Relaxed surfaces of Nb3Mn3Si2Zn (P-62c)

Miller indices refer to the conventional cell with roughly a = 6.6 Å, c = 7.1 Å. A slab's termination, or an adsorbate's site, needn't be the most stable one. Unless it was free, the lattice is the bulk crystal's, which may come from another functional.

A (11-22) slab (30 Mn, 30 Nb, 20 Si and 10 Zn atoms, net moment 77.8 μB), relaxed in r2SCAN with the first 30 atoms held:
90
Lattice="9.7146 0 0 0 11.3816 0 0 0 25.6751" pbc="T T F"
Nb 1.723 2.336 10.809
Nb 6.58 3.355 10.809
Nb 6.58 8.026 10.809
Nb 1.723 9.046 10.809
Si 8.81 1.897 11.025
Si 3.952 3.794 11.025
Zn 3.952 7.588 11.025
Zn 8.81 9.485 11.025
Si 5.27 0 12.235
Si 0.412 5.691 12.235
Mn 7.704 5.701 12.23
Mn 2.846 11.371 12.23
Nb 0.014 0 12.669
Nb 4.872 5.691 12.669
Mn 7.146 1.411 12.837
Mn 2.289 4.28 12.837
Mn 2.277 7.112 12.85
Mn 7.134 9.96 12.85
Nb 4.358 2.336 13.229
Nb 9.215 3.355 13.229
Nb 9.215 8.026 13.229
Nb 4.358 9.046 13.229
Zn 1.73 1.897 13.445
Zn 6.587 3.794 13.445
Si 6.587 7.588 13.445
Si 1.73 9.485 13.445
Mn 5.481 0.01 14.65
Mn 0.624 5.68 14.65
Si 7.905 0 14.655
Si 3.047 5.691 14.655
Si 4.938 5.736 7.243
Si 0.081 11.337 7.243
Mn 2.53 5.719 7.461
Mn 7.388 11.353 7.461
Mn 1.982 1.372 7.95
Mn 6.839 4.319 7.95
Mn 6.845 7.086 7.969
Mn 1.988 9.986 7.969
Nb 9.316 5.767 8.074
Nb 4.458 11.305 8.074
Zn 6.178 1.948 8.419
Zn 1.321 3.743 8.419
Nb 8.839 2.215 8.459
Nb 3.981 3.475 8.459
Si 1.358 7.654 8.51
Nb 4.009 7.979 8.453
Nb 8.866 9.093 8.453
Si 6.215 9.418 8.51
Mn 0.138 0.01 9.732
Mn 4.995 5.681 9.732
Si 7.411 5.696 9.887
Si 2.554 11.377 9.887
Nb 7.089 0.001 10.261
Mn 4.505 1.415 10.344
Mn 9.362 4.275 10.344
Nb 2.232 5.69 10.261
Mn 9.372 7.093 10.382
Mn 4.515 9.98 10.382
Nb 7.452 5.696 15.116
Nb 2.595 11.376 15.116
Mn 0.083 1.405 15.345
Mn 4.94 4.286 15.345
Mn 4.948 7.077 15.306
Mn 0.091 9.995 15.306
Nb 6.988 2.325 15.646
Nb 2.131 3.366 15.646
Nb 2.115 8.023 15.607
Nb 6.973 9.049 15.607
Si 4.353 1.879 15.798
Si 9.21 3.812 15.798
Zn 9.192 7.6 15.786
Zn 4.334 9.472 15.786
Mn 3.178 5.692 17.134
Mn 8.035 11.38 17.134
Si 5.617 5.714 17.279
Si 0.76 11.359 17.279
Nb 0.402 5.75 17.377
Nb 5.26 11.322 17.377
Mn 2.732 1.416 17.686
Mn 7.589 4.275 17.686
Mn 7.564 7.119 17.666
Mn 2.706 9.953 17.666
Nb 9.548 2.365 17.876
Nb 4.691 3.326 17.876
Nb 4.752 8.098 17.93
Nb 9.609 8.975 17.93
Si 2.117 7.605 18.281
Si 6.974 9.468 18.281
Zn 6.923 1.883 18.419
Zn 2.066 3.808 18.419

A (10-11) slab (18 Mn, 18 Nb, 12 Si and 6 Zn atoms, net moment 47.4 μB), relaxed in r2SCAN with the first 18 atoms held:
54
Lattice="6.5712 0 0 3.2856 9.1422 0 0 0 27.4189" pbc="T T F"
Nb 7.92 6.946 11.844
Zn 6.571 4.638 11.872
Si 3.286 2.057 12.243
Nb 7.16 2.057 12.243
Mn 2.477 4.342 12.244
Mn 5.763 8.915 12.242
Nb 4.634 6.311 12.642
Zn 3.286 8.619 12.614
Mn 4.921 3.451 13.364
Nb 4.634 0.603 14.071
Si 6.571 7.438 14.099
Mn 2.459 2.579 14.461
Si 3.286 4.857 14.47
Nb 7.16 4.857 14.47
Mn 9.03 7.135 14.479
Si 6.571 2.276 14.841
Nb 4.634 9.111 14.869
Mn 4.921 6.264 15.575
Zn 3.202 8.183 7.207
Si 6.724 5.498 7.696
Mn 5.773 7.754 7.7
Nb 1.553 1.091 7.809
Mn 5.83 3.256 7.792
Zn 3.293 3.055 7.973
Nb 4.011 5.606 7.961
Nb 4.657 0.755 8.325
Mn 8.243 7.018 8.857
Nb 7.949 4.156 9.61
Si 6.559 1.861 9.719
Mn 2.479 1.606 10.046
Mn 5.749 6.113 9.962
Nb 3.862 8.413 10.001
Si 6.527 8.424 9.963
Nb 4.609 3.521 10.428
Si 3.271 5.836 10.419
Mn 4.9 0.635 11.127
Zn 3.274 1.06 16.3
Nb 4.619 3.383 16.28
Mn 2.494 5.366 16.724
Nb 7.176 7.636 16.67
Si 3.315 7.687 16.716
Mn 5.784 0.85 16.784
Zn 6.568 5.05 16.998
Nb 1.382 2.741 17.121
Mn 4.933 9.091 18.003
Nb 4.713 6.238 18.451
Si 3.431 3.952 18.65
Nb 3.925 1.315 18.789
Mn 5.864 3.613 18.93
Mn 9.045 8.113 18.97
Nb 7.964 5.561 19.115
Si 6.505 1.278 19.172
Si 6.612 7.844 19.313
Mn 1.709 2.739 19.893

A (11-20) slab (24 Mn, 24 Nb, 16 Si and 8 Zn atoms, net moment 64.8 μB), relaxed in r2SCAN with the first 26 atoms held:
72
Lattice="7.155 0 0 0 11.3816 0 0 0 27.0985" pbc="T T F"
Si 0 0 11.502
Si 3.577 0 11.502
Zn 1.789 3.794 11.502
Si 5.366 3.794 11.502
Si 1.789 7.588 11.502
Zn 5.366 7.588 11.502
Nb 0 5.691 12.091
Nb 3.577 5.691 12.091
Nb 0 2.336 12.851
Nb 3.577 2.336 12.851
Nb 0 9.046 12.851
Nb 3.577 9.046 12.851
Mn 1.789 0.01 13.137
Mn 5.366 11.371 13.137
Mn 1.789 4.27 13.979
Mn 5.366 4.28 13.961
Mn 1.789 7.102 13.961
Mn 5.366 7.112 13.979
Si 1.789 1.897 14.788
Zn 5.366 1.897 14.788
Si 0 5.691 14.788
Si 3.577 5.691 14.788
Zn 1.789 9.485 14.788
Si 5.366 9.485 14.788
Nb 0 0 15.376
Nb 3.577 0 15.376
Mn 1.789 4.152 7.46
Mn 5.366 4.245 7.457
Mn 1.789 7.136 7.457
Mn 5.366 7.23 7.46
Zn 5.366 1.811 8.098
Si 0 5.691 8.146
Si 3.577 5.691 8.146
Zn 1.789 9.571 8.098
Si 1.789 1.798 8.258
Si 5.366 9.584 8.258
Nb 0 0 8.937
Nb 3.577 0 8.937
Nb 3.588 3.348 9.521
Nb 7.145 3.348 9.521
Nb 0.01 8.034 9.521
Nb 3.567 8.034 9.521
Mn 1.789 5.698 9.852
Mn 5.366 5.683 9.852
Mn 1.789 1.402 10.711
Mn 5.366 1.407 10.659
Mn 1.789 9.974 10.659
Mn 5.366 9.98 10.711
Nb 0.011 3.355 16.119
Nb 3.566 3.355 16.119
Nb 3.589 8.027 16.119
Nb 7.144 8.027 16.119
Mn 1.789 5.691 16.465
Mn 5.366 5.69 16.465
Mn 1.789 1.426 17.263
Mn 5.366 1.419 17.268
Mn 1.789 9.963 17.268
Mn 5.366 9.956 17.263
Si 0 0 18.011
Si 3.577 0 18.011
Si 5.366 3.757 18.087
Si 1.789 7.624 18.087
Zn 1.789 3.774 18.211
Zn 5.366 7.607 18.211
Nb 0 5.691 18.312
Nb 3.577 5.691 18.312
Nb 3.624 2.227 19.262
Nb 7.109 2.227 19.262
Nb 0.046 9.155 19.262
Nb 3.531 9.155 19.262
Mn 1.789 0.012 19.728
Mn 5.366 11.369 19.728

A (10-12) slab (24 Mn, 24 Nb, 16 Si and 8 Zn atoms, net moment 66.4 μB), relaxed in r2SCAN:
72
Lattice="6.5712 0 0 0 13.4438 0 0 0 26.8839" pbc="T T F"
Mn 1.781 1.186 7.46
Nb 1.396 3.951 7.936
Nb 4.593 10.693 7.93
Zn 6.417 6.171 8.229
Mn 5.687 13.244 8.246
Mn 2.386 6.472 8.301
Si 3.257 12.827 8.389
Si 6.467 2.013 8.743
Si 3.375 8.62 8.757
Nb 3.863 1.922 9.025
Nb 0.687 8.63 9.069
Zn 0.129 11.216 9.29
Si 3.382 4.482 9.407
Mn 5.786 4.154 9.645
Mn 2.521 10.801 9.648
Nb 1.343 13.436 10.137
Nb 4.622 6.714 10.196
Mn 1.611 2.87 10.374
Mn 4.959 9.624 10.369
Nb 1.318 5.783 10.707
Nb 4.642 12.506 10.704
Mn 5.75 1.644 11.101
Mn 2.448 8.363 11.074
Zn 3.268 1.25 11.466
Si 6.551 7.989 11.468
Nb 3.859 3.817 11.95
Si 6.542 3.775 11.933
Si 3.288 10.486 11.924
Nb 0.582 10.557 11.915
Zn 3.271 6.372 12.442
Si 6.562 13.107 12.427
Mn 5.75 5.954 12.684
Mn 2.446 12.651 12.673
Nb 1.336 1.833 13.177
Nb 4.629 8.549 13.185
Mn 1.621 4.747 13.443
Mn 4.907 11.495 13.441
Nb 4.621 0.965 13.707
Nb 1.344 7.693 13.699
Mn 5.731 3.591 14.211
Mn 2.464 10.288 14.2
Zn 6.557 9.87 14.442
Si 3.277 3.135 14.457
Nb 0.573 12.424 14.934
Nb 3.868 5.685 14.969
Si 0.002 5.756 14.96
Si 3.256 12.467 14.951
Zn 6.554 1.548 15.418
Si 3.265 8.252 15.416
Mn 2.464 1.154 15.783
Mn 5.734 7.878 15.81
Nb 1.356 3.736 16.179
Nb 4.603 10.459 16.177
Mn 1.673 6.618 16.515
Mn 4.896 13.372 16.51
Nb 4.629 2.805 16.747
Nb 1.336 9.527 16.688
Mn 5.807 5.441 17.236
Mn 2.501 12.088 17.239
Si 0.097 11.76 17.477
Zn 3.414 5.026 17.594
Nb 3.973 7.612 17.815
Nb 0.577 0.876 17.859
Si 3.181 0.785 18.141
Si 0.09 7.622 18.127
Si 6.542 3.414 18.495
Mn 2.401 2.998 18.638
Mn 5.672 9.77 18.582
Zn 3.132 10.071 18.655
Nb 4.681 12.291 18.947
Nb 1.308 5.549 18.954
Mn 5.067 1.612 19.424

A (11-23) slab (36 Mn, 36 Nb, 24 Si and 12 Zn atoms, net moment 95.5 μB), relaxed in r2SCAN with the first 42 atoms held:
108
Lattice="11.3816 0 0 5.6908 12.1799 0 0 0 26.8069" pbc="T T F"
Nb 5.691 3.727 11.25
Si 1.897 0.493 11.387
Zn 9.485 0.493 11.387
Mn 5.68 6.59 11.382
Nb 2.336 3.112 11.697
Nb 9.046 3.112 11.697
Mn 9.971 5.923 11.866
Mn 12.803 5.908 11.877
Si 5.691 8.964 11.869
Nb 11.382 8.487 12.215
Mn 11.392 11.35 12.348
Si 3.794 5.254 12.352
Zn 7.588 5.254 12.352
Nb 8.026 7.872 12.662
Nb 14.737 7.872 12.662
Si 5.691 1.544 12.834
Mn 7.102 10.683 12.831
Mn 15.651 10.669 12.842
Nb 11.382 1.068 13.18
Mn 11.371 3.931 13.313
Zn 9.485 10.014 13.317
Si 13.279 10.014 13.317
Nb 3.355 0.453 13.627
Nb 8.026 0.453 13.627
Mn 7.112 3.249 13.807
Mn 4.28 3.264 13.797
Si 11.382 6.305 13.8
Nb 5.691 5.828 14.145
Zn 1.897 2.595 14.282
Si 9.485 2.595 14.282
Mn 5.701 8.691 14.278
Nb 9.046 5.213 14.592
Nb 13.717 5.213 14.592
Mn 9.96 8.01 14.772
Mn 12.793 8.024 14.762
Si 5.691 11.065 14.765
Nb 11.382 10.589 15.11
Mn 5.68 1.272 15.243
Zn 3.794 7.355 15.247
Si 7.588 7.355 15.247
Nb 8.026 9.974 15.557
Nb 14.737 9.974 15.557
Mn 5.692 11.913 7.648
Nb 5.636 9.147 7.721
Si 11.34 2.156 7.874
Mn 12.789 11.439 7.99
Mn 10.026 11.524 7.978
Zn 7.734 10.581 8.353
Si 15.117 10.626 8.519
Nb 5.774 1.589 8.583
Mn 5.723 4.478 8.56
Nb 2.202 1.025 8.874
Nb 9.109 1.049 8.871
Mn 9.992 3.912 8.943
Mn 12.744 3.913 8.927
Si 5.698 6.848 8.881
Zn 3.727 3.178 9.275
Si 7.675 3.194 9.383
Mn 11.326 9.258 9.444
Nb 11.284 6.325 9.542
Nb 3.443 5.773 9.864
Nb 7.991 5.808 9.853
Mn 4.272 8.612 9.899
Mn 7.091 8.635 9.862
Si 11.401 11.586 9.999
Mn 11.394 1.79 10.345
Zn 13.295 7.918 10.275
Nb 5.71 11.144 10.319
Si 9.415 7.938 10.356
Nb 9.03 10.563 10.749
Mn 4.27 1.181 10.843
Nb 13.734 10.549 10.765
Mn 7.106 1.186 10.891
Si 11.378 4.132 10.952
Si 5.719 3.669 15.743
Mn 1.395 0.613 15.818
Mn 10.002 0.625 15.793
Nb 11.381 3.121 16.1
Si 9.484 12.13 16.131
Zn 13.295 12.127 16.139
Mn 11.397 6.036 16.202
Nb 3.373 2.572 16.492
Nb 8.036 2.578 16.473
Mn 4.259 5.349 16.711
Mn 7.151 5.373 16.759
Si 11.398 8.368 16.813
Nb 5.654 7.932 16.976
Si 13.212 4.748 17.202
Mn 5.694 10.721 17.22
Zn 9.605 4.731 17.279
Nb 9.031 7.314 17.334
Nb 13.776 7.329 17.391
Mn 12.803 10.146 17.655
Mn 9.971 10.173 17.681
Nb 5.699 0.488 17.84
Si 11.362 0.882 17.876
Mn 5.658 3.353 18.156
Si 15.162 9.458 18.157
Zn 7.583 9.407 18.292
Nb 8.095 12.072 18.265
Nb 14.667 12.076 18.322
Mn 1.557 2.64 18.514
Mn 9.821 2.625 18.6
Si 5.66 5.974 18.692
Si 7.49 1.916 19.081
Nb 3.541 4.539 19.085
Nb 7.758 4.499 19.109
Zn 3.892 1.866 19.281
